Relaxed structures: Pm-3m FeCo(110) on Fm-3m Cu(110)

3 cells of FeCo(110) on 4 of Cu(110), with [1-11] along [1-10]; the film is strained by +3.1% and +3.1% in the plane and −3.4% along its normal. The learned potential PET-MAD placed the film on the substrate, for up to three pairs of terminations. DFT then relaxed up to 6 Å on each side of the interface, with the rest of the substrate held and the rest of the film rigid, and the same atoms of each slab alone.

The interface (18 Co, 40 Cu and 18 Fe atoms), relaxed in r2SCAN+rVV10:
76
Lattice="5.0479 0 0 0 7.1388 0 0 0 35.84" pbc="T T F"
Cu 1.266 1.783 6.58
Cu 3.789 1.783 6.58
Cu 1.266 5.352 6.58
Cu 3.789 5.352 6.58
Cu 0.004 3.568 7.715
Cu 2.528 3.568 7.715
Cu 0.004 7.137 7.715
Cu 2.528 7.137 7.715
Cu 1.267 1.785 9.012
Cu 3.791 1.785 9.012
Cu 1.267 5.354 9.012
Cu 3.791 5.354 9.012
Cu 0.001 0 10.247
Cu 2.525 0 10.247
Cu 0.001 3.569 10.247
Cu 2.525 3.569 10.247
Cu 1.262 1.785 11.486
Cu 3.786 1.785 11.486
Cu 1.262 5.354 11.486
Cu 3.786 5.354 11.486
Cu 2.524 3.576 12.758
Cu 5.047 3.575 12.759
Cu 0.001 7.133 12.759
Cu 2.523 7.133 12.758
Cu 1.262 1.787 14.003
Cu 3.786 1.782 14.003
Cu 1.26 5.357 14.039
Cu 3.786 5.352 14.039
Cu 2.505 3.647 15.297
Cu 5.03 3.639 15.302
Cu 0.016 7.069 15.303
Cu 2.541 7.062 15.298
Cu 1.265 1.776 16.41
Cu 3.778 1.795 16.41
Cu 1.249 5.344 16.782
Cu 3.794 5.366 16.778
Cu 2.341 0.148 17.747
Cu 2.7 3.423 17.745
Cu 4.854 0.199 17.77
Cu 0.187 3.37 17.768
Fe 2.535 1.784 19.623
Co 0.009 1.784 19.707
Co 1.62 4.18 19.748
Fe 4.137 4.215 19.712
Fe 0.915 6.487 19.711
Co 3.432 6.522 19.745
Co 1.701 0.6 21.636
Fe 4.225 0.6 21.625
Fe 0.824 2.969 21.627
Co 3.347 2.97 21.638
Fe 2.524 5.354 21.649
Co 0 5.354 21.669
Co 0.004 1.781 23.616
Fe 2.528 1.782 23.608
Co 1.683 4.159 23.619
Fe 4.206 4.16 23.613
Fe 0.851 6.544 23.612
Co 3.374 6.544 23.619
Co 1.682 0.596 25.577
Fe 4.206 0.596 25.577
Fe 0.841 2.975 25.577
Co 3.365 2.975 25.577
Fe 2.523 5.355 25.577
Co 5.047 5.355 25.577
Fe 2.523 1.786 27.509
Co 5.047 1.786 27.509
Co 1.682 4.165 27.509
Fe 4.206 4.165 27.509
Fe 0.841 6.545 27.509
Co 3.365 6.545 27.509
Co 1.682 0.596 29.442
Fe 4.206 0.596 29.442
Fe 0.841 2.975 29.442
Co 3.365 2.975 29.442
Fe 2.523 5.355 29.442
Co 5.047 5.355 29.442

The strained slab of Pm-3m FeCo(110) alone (18 Co and 18 Fe atoms), relaxed in r2SCAN+rVV10:
36
Lattice="5.0479 0 0 0 7.1388 0 0 0 23.04" pbc="T T F"
Fe 2.525 1.787 6.624
Fe 4.208 4.167 6.624
Fe 0.843 6.546 6.624
Co 0.001 1.787 6.658
Co 1.684 4.167 6.658
Co 3.366 6.546 6.658
Fe 4.208 0.597 8.539
Fe 0.843 2.976 8.539
Fe 2.526 5.356 8.539
Co 1.685 0.597 8.562
Co 3.367 2.977 8.562
Co 0.002 5.356 8.562
Co 0.002 1.787 10.526
Fe 2.526 1.787 10.523
Co 1.685 4.166 10.526
Fe 4.209 4.166 10.523
Fe 0.844 6.546 10.523
Co 3.367 6.546 10.526
Co 1.685 0.597 12.486
Fe 4.208 0.597 12.486
Fe 0.843 2.976 12.486
Co 3.367 2.976 12.486
Co 0.002 5.356 12.486
Fe 2.526 5.356 12.486
Co 0.002 1.787 14.419
Fe 2.526 1.787 14.419
Co 1.685 4.166 14.419
Fe 4.208 4.166 14.419
Fe 0.843 6.546 14.419
Co 3.367 6.546 14.419
Co 1.685 0.597 16.351
Fe 4.208 0.597 16.351
Fe 0.843 2.976 16.351
Co 3.367 2.976 16.351
Co 0.002 5.356 16.351
Fe 2.526 5.356 16.351
